Relaxed structures: I-42d MgGeAs2(100) on C2/c Ba2ZnO3(001)

1 cell of MgGeAs2(100) on 2 of Ba2ZnO3(001), with [010] along [100]; the film is strained by +2.3% and −2.4% in the plane and +0.0% along its normal. The learned potential PET-MAD placed the film on the substrate, for up to three pairs of terminations. DFT then relaxed up to 6 Å on each side of the interface, with the rest of the substrate held and the rest of the film rigid, and the same atoms of each slab alone.

The interface (32 As, 24 Ba, 16 Ge, 16 Mg, 36 O and 12 Zn atoms), relaxed in r2SCAN+rVV10:
136
Lattice="5.8028 0 0 0 11.3282 0 0 0 56" pbc="T T F"
O 0.705 4.355 6.753
O 3.606 10.02 6.753
Ba 3.178 4.28 7.068
Ba 0.277 9.944 7.068
O 2.915 1.947 7.917
O 0.014 7.611 7.917
Zn 3.253 0.021 8.086
Ba 0.329 2.322 8.128
Zn 0.351 5.685 8.086
Ba 3.23 7.986 8.128
O 4.865 4.572 9.245
O 2.006 5.615 9.212
O 1.963 10.236 9.245
O 4.907 11.279 9.212
Zn 3.605 5.649 10.331
Zn 0.703 11.313 10.331
Ba 3.586 2.306 10.515
Ba 0.684 7.97 10.515
O 0.955 1.919 10.728
O 3.857 7.583 10.728
Ba 0.692 4.479 11.438
Ba 3.593 10.143 11.438
O 3.439 4.546 11.972
O 0.537 10.21 11.972
O 3.748 1.118 12.834
O 0.846 6.782 12.834
Ba 0.7 1.177 13.347
Ba 3.602 6.841 13.347
O 0.402 3.725 14.069
O 3.303 9.389 14.069
Ba 3.605 3.339 14.317
Ba 0.704 9.003 14.317
Zn 0.693 5.641 14.45
Zn 3.594 11.305 14.45
O 2.332 1.077 15.537
O 2.332 5.631 15.537
O 5.234 6.741 15.537
O 5.234 11.295 15.537
Zn 3.972 5.641 16.624
Zn 1.07 11.305 16.624
Ba 1.06 3.339 16.756
Ba 3.961 9.003 16.756
O 4.263 3.725 17.004
O 1.361 9.389 17.004
Ba 3.964 1.177 17.727
Ba 1.063 6.841 17.727
O 0.917 1.118 18.239
O 3.818 6.782 18.239
O 1.226 4.546 19.101
O 4.127 10.21 19.101
Ba 4.002 4.492 19.638
Ba 1.08 10.097 19.612
O 3.645 1.932 20.383
O 0.853 7.568 20.413
Ba 1.109 2.346 20.503
Ba 3.91 7.982 20.621
Zn 3.993 0.002 20.703
Zn 1.088 5.668 20.776
O 5.718 0.259 21.57
O 5.633 4.514 21.846
O 2.83 10.184 21.838
O 2.693 5.461 21.906
Zn 1.446 11.238 22.685
Zn 4.383 5.707 22.903
Ba 4.387 2.157 23.025
O 4.614 7.598 23.089
Ba 1.299 7.887 23.364
O 1.906 1.642 23.6
Ba 1.513 4.169 23.92
Ba 4.219 9.816 24.272
O 0.843 10.32 24.261
O 4.285 4.434 24.393
Mg 1.322 0.623 25.282
Ge 4.612 4.656 26.195
As 1.186 6.074 26.368
As 5.422 2.249 26.567
As 5.546 8.017 26.733
As 2.769 10.711 27.007
Mg 3.752 6.572 28.061
Mg 1.069 3.938 28.171
Ge 4.073 1.002 28.251
Ge 1.04 9.459 28.262
As 2.694 2.502 29.616
As 5.488 10.938 29.617
As 2.417 8.072 29.696
As 5.374 5.308 29.823
Mg 1.084 1.029 31.175
Ge 3.985 3.868 31.175
Ge 1.081 6.711 31.179
Mg 3.981 9.544 31.171
As 2.534 5.288 32.512
As 5.303 2.452 32.659
As 5.561 8.123 32.661
As 2.536 10.951 32.81
Mg 1.08 3.88 34.144
Mg 3.986 6.693 34.149
Ge 1.084 9.532 34.148
Ge 3.983 1.047 34.153
As 5.435 10.952 35.485
As 2.659 2.459 35.635
As 2.401 8.116 35.633
As 5.438 5.287 35.783
Mg 1.084 1.029 37.122
Ge 3.985 3.868 37.122
Ge 1.081 6.711 37.126
Mg 3.981 9.544 37.117
As 2.534 5.288 38.459
As 5.303 2.452 38.606
As 5.561 8.123 38.608
As 2.536 10.951 38.757
Ge 3.983 1.047 40.099
Mg 1.08 3.88 40.091
Mg 3.986 6.693 40.095
Ge 1.084 9.532 40.095
As 5.435 10.952 41.432
As 2.659 2.459 41.582
As 2.401 8.116 41.579
As 5.438 5.287 41.73
Mg 1.084 1.029 43.069
Ge 3.985 3.868 43.068
Ge 1.081 6.711 43.073
Mg 3.981 9.544 43.064
As 2.55 5.288 44.431
As 5.488 8.075 44.473
As 5.352 2.472 44.596
As 2.495 10.951 44.734
Ge 0.971 9.473 45.95
Ge 3.996 1.065 46.102
Mg 4.064 6.649 46.114
Mg 1.27 3.812 46.165
As 5.167 10.606 47.444
Mg 1.349 0.825 47.483
As 2.067 7.84 47.464
As 0.375 5.98 47.6
As 3.043 2.624 47.7
Ge 0.38 7.659 49.254

The strained slab of I-42d MgGeAs2(100) alone (32 As, 16 Ge and 16 Mg atoms), relaxed in r2SCAN+rVV10:
64
Lattice="5.8028 0 0 0 11.3282 0 0 0 38.4" pbc="T T F"
Ge 3.096 2.756 7.189
Mg 4.062 9.682 8.357
As 0.08 8.021 8.607
As 3.305 4.58 8.682
As 4.966 2.72 8.835
As 2.234 11.319 8.918
Mg 1.175 3.952 10.206
Mg 4.151 6.788 10.187
Ge 0.989 9.564 10.243
Ge 3.885 1.091 10.381
As 5.39 10.996 11.649
As 2.409 8.132 11.7
As 2.593 2.513 11.832
As 5.454 5.309 11.888
Mg 3.972 9.568 13.246
Mg 1.075 1.054 13.251
Ge 3.976 3.893 13.251
Ge 1.072 6.736 13.255
As 2.525 5.312 14.588
As 5.293 2.476 14.735
As 5.552 8.147 14.737
As 2.527 10.976 14.886
Ge 3.974 1.071 16.229
Mg 1.071 3.904 16.22
Mg 3.977 6.718 16.224
Ge 1.075 9.557 16.224
As 5.426 10.976 17.561
As 2.651 2.483 17.711
As 2.392 8.14 17.708
As 5.429 5.311 17.859
Mg 1.075 1.054 19.198
Ge 3.976 3.893 19.197
Ge 1.072 6.736 19.202
Mg 3.972 9.568 19.193
As 2.525 5.312 20.535
As 5.293 2.476 20.682
As 5.552 8.147 20.684
As 2.527 10.976 20.832
Ge 3.974 1.071 22.175
Mg 1.071 3.904 22.167
Mg 3.977 6.718 22.171
Ge 1.075 9.557 22.171
As 5.426 10.976 23.508
As 2.651 2.483 23.657
As 2.392 8.14 23.655
As 5.429 5.311 23.806
Mg 1.075 1.054 25.145
Ge 3.976 3.893 25.144
Ge 1.072 6.736 25.149
Mg 3.972 9.568 25.14
As 2.541 5.312 26.507
As 5.479 8.099 26.549
As 5.343 2.496 26.672
As 2.486 10.976 26.81
Ge 0.962 9.498 28.026
Ge 3.987 1.089 28.178
Mg 1.261 3.837 28.24
Mg 4.055 6.674 28.19
As 2.058 7.865 29.54
As 5.158 10.63 29.52
Mg 1.341 0.849 29.559
As 0.366 6.005 29.676
As 3.034 2.648 29.775
Ge 0.371 7.684 31.329

The interface (32 As, 24 Ba, 16 Ge, 16 Mg, 36 O and 12 Zn atoms), relaxed in r2SCAN+rVV10:
136
Lattice="5.8028 0 0 0 11.3282 0 0 0 56" pbc="T T F"
O 0.705 4.355 6.68
O 3.606 10.02 6.68
Ba 3.178 4.28 6.995
Ba 0.277 9.944 6.995
O 2.915 1.947 7.844
O 0.014 7.611 7.844
Zn 3.253 0.021 8.013
Zn 0.351 5.685 8.013
Ba 0.329 2.322 8.055
Ba 3.23 7.986 8.055
O 2.006 5.615 9.139
O 4.907 11.279 9.139
O 4.865 4.572 9.172
O 1.963 10.236 9.172
Zn 3.605 5.649 10.258
Zn 0.703 11.313 10.258
Ba 3.586 2.306 10.442
Ba 0.684 7.97 10.442
O 0.955 1.919 10.655
O 3.857 7.583 10.655
Ba 0.692 4.479 11.364
Ba 3.593 10.143 11.364
O 3.439 4.546 11.899
O 0.537 10.21 11.899
O 3.748 1.118 12.761
O 0.846 6.782 12.761
Ba 0.7 1.177 13.274
Ba 3.602 6.841 13.274
O 0.402 3.725 13.996
O 3.303 9.389 13.996
Ba 3.605 3.339 14.244
Ba 0.704 9.003 14.244
Zn 0.693 5.641 14.377
Zn 3.594 11.305 14.377
O 2.332 1.077 15.464
O 2.332 5.631 15.464
O 5.234 6.741 15.464
O 5.234 11.295 15.464
Zn 3.972 5.641 16.55
Zn 1.07 11.305 16.55
Ba 1.06 3.339 16.683
Ba 3.961 9.003 16.683
O 4.263 3.725 16.931
O 1.361 9.389 16.931
Ba 3.964 1.177 17.654
Ba 1.063 6.841 17.654
O 0.917 1.118 18.166
O 3.818 6.782 18.166
O 1.226 4.546 19.028
O 4.127 10.21 19.028
Ba 0.989 10.141 19.546
Ba 3.991 4.484 19.573
O 3.695 1.968 20.241
O 0.936 7.554 20.264
Ba 3.882 7.971 20.424
Ba 1.086 2.342 20.488
Zn 3.892 0.048 20.626
Zn 1.091 5.638 20.711
O 5.607 4.531 21.747
O 2.543 10.324 21.674
O 5.469 0.089 21.772
O 2.632 5.519 21.976
Zn 1.321 0.14 22.805
O 4.724 7.629 22.776
Zn 4.396 5.719 22.897
Ba 4.37 2.321 22.957
Ba 1.337 7.921 22.982
O 1.802 1.987 23.08
Ba 4.054 9.914 23.722
Ba 1.507 4.282 24.047
O 1.042 10.207 24.297
O 4.575 4.52 24.459
As 0.192 11.094 25.711
As 3.33 7.707 25.844
Mg 4.686 5.453 26.157
Ge 1.513 6.493 27.015
Ge 4.842 9.3 27.125
Mg 1.737 0.882 27.486
As 3.122 5.111 28.291
As 0.259 2.659 28.547
As 3.614 10.906 28.485
As 0.45 8.016 28.567
Ge 1.939 3.75 29.926
Mg 4.692 6.471 29.929
Ge 4.909 1.021 29.958
Mg 2.007 9.478 29.99
As 3.402 2.363 31.284
As 0.627 5.198 31.433
As 0.369 10.855 31.431
As 3.405 8.027 31.582
Mg 1.949 0.955 32.916
Mg 4.855 3.769 32.92
Ge 1.953 6.608 32.92
Ge 4.852 9.451 32.925
As 0.501 8.027 34.257
As 3.27 5.191 34.404
As 3.528 10.862 34.407
As 0.504 2.362 34.555
Ge 4.854 0.943 35.893
Ge 1.95 3.787 35.898
Mg 4.85 6.619 35.889
Mg 1.953 9.433 35.894
As 3.402 2.363 37.231
As 0.627 5.198 37.38
As 0.369 10.855 37.378
As 3.405 8.027 37.529
Mg 1.949 0.955 38.863
Mg 4.855 3.769 38.867
Ge 1.953 6.608 38.867
Ge 4.852 9.451 38.871
As 0.501 8.027 40.204
As 3.27 5.191 40.351
As 3.528 10.862 40.353
As 0.504 2.362 40.502
Ge 4.854 0.943 41.84
Ge 1.95 3.787 41.845
Mg 4.85 6.619 41.836
Mg 1.953 9.433 41.841
As 3.402 2.363 43.177
As 0.627 5.198 43.327
As 0.369 10.855 43.325
As 3.405 8.027 43.475
Mg 2.124 0.818 44.696
Mg 4.793 3.82 44.842
Ge 1.951 6.635 44.824
Ge 4.804 9.444 44.853
As 0.677 2.29 46.116
As 0.491 8.053 46.242
As 3.149 5.258 46.41
As 3.661 10.923 46.422
Mg 1.36 10.265 47.371
Mg 5.245 6.046 47.6
Ge 5.346 0.881 47.749
Ge 1.992 3.52 47.726
As 4.099 2.584 49.11
As 0.146 4.219 49.324

The strained slab of I-42d MgGeAs2(100) alone (32 As, 16 Ge and 16 Mg atoms), relaxed in r2SCAN+rVV10:
64
Lattice="5.8028 0 0 0 11.3282 0 0 0 38.4" pbc="T T F"
As 0.846 9.874 7.264
As 2.72 8.258 7.498
Ge 1.457 6.511 8.835
Ge 4.817 9.199 8.87
Mg 1.563 0.376 8.969
Mg 5.41 4.567 9.162
As 3.148 5.24 10.173
As 3.631 10.905 10.203
As 0.501 2.377 10.334
As 0.335 7.937 10.452
Ge 1.99 3.767 11.733
Mg 1.994 9.46 11.736
Ge 4.842 0.976 11.756
Mg 4.667 6.478 11.873
As 3.403 2.368 13.105
As 0.627 5.203 13.254
As 0.369 10.86 13.252
As 3.405 8.031 13.403
Mg 1.949 0.959 14.737
Mg 4.855 3.773 14.741
Ge 1.953 6.612 14.741
Ge 4.852 9.455 14.745
As 0.501 8.032 16.078
As 3.27 5.196 16.225
As 3.529 10.867 16.228
As 0.504 2.367 16.376
Ge 4.854 0.948 17.714
Ge 1.951 3.791 17.719
Mg 4.851 6.623 17.71
Mg 1.954 9.437 17.715
As 3.403 2.368 19.052
As 0.627 5.203 19.201
As 0.369 10.86 19.199
As 3.405 8.031 19.349
Mg 1.949 0.959 20.684
Mg 4.855 3.773 20.688
Ge 1.953 6.612 20.688
Ge 4.852 9.455 20.692
As 0.501 8.032 22.025
As 3.27 5.196 22.172
As 3.529 10.867 22.174
As 0.504 2.367 22.323
Ge 4.854 0.948 23.661
Ge 1.951 3.791 23.666
Mg 4.851 6.623 23.657
Mg 1.954 9.437 23.662
As 3.403 2.368 24.998
As 0.627 5.203 25.148
As 0.369 10.86 25.145
As 3.405 8.031 25.296
Mg 2.125 0.822 26.517
Ge 1.952 6.639 26.645
Mg 4.793 3.825 26.663
Ge 4.804 9.448 26.674
As 0.677 2.295 27.937
As 0.491 8.057 28.063
As 3.149 5.262 28.231
As 3.662 10.927 28.243
Mg 1.361 10.269 29.192
Mg 5.245 6.051 29.421
Ge 1.993 3.524 29.547
Ge 5.347 0.885 29.57
As 4.099 2.588 30.931
As 0.146 4.223 31.145
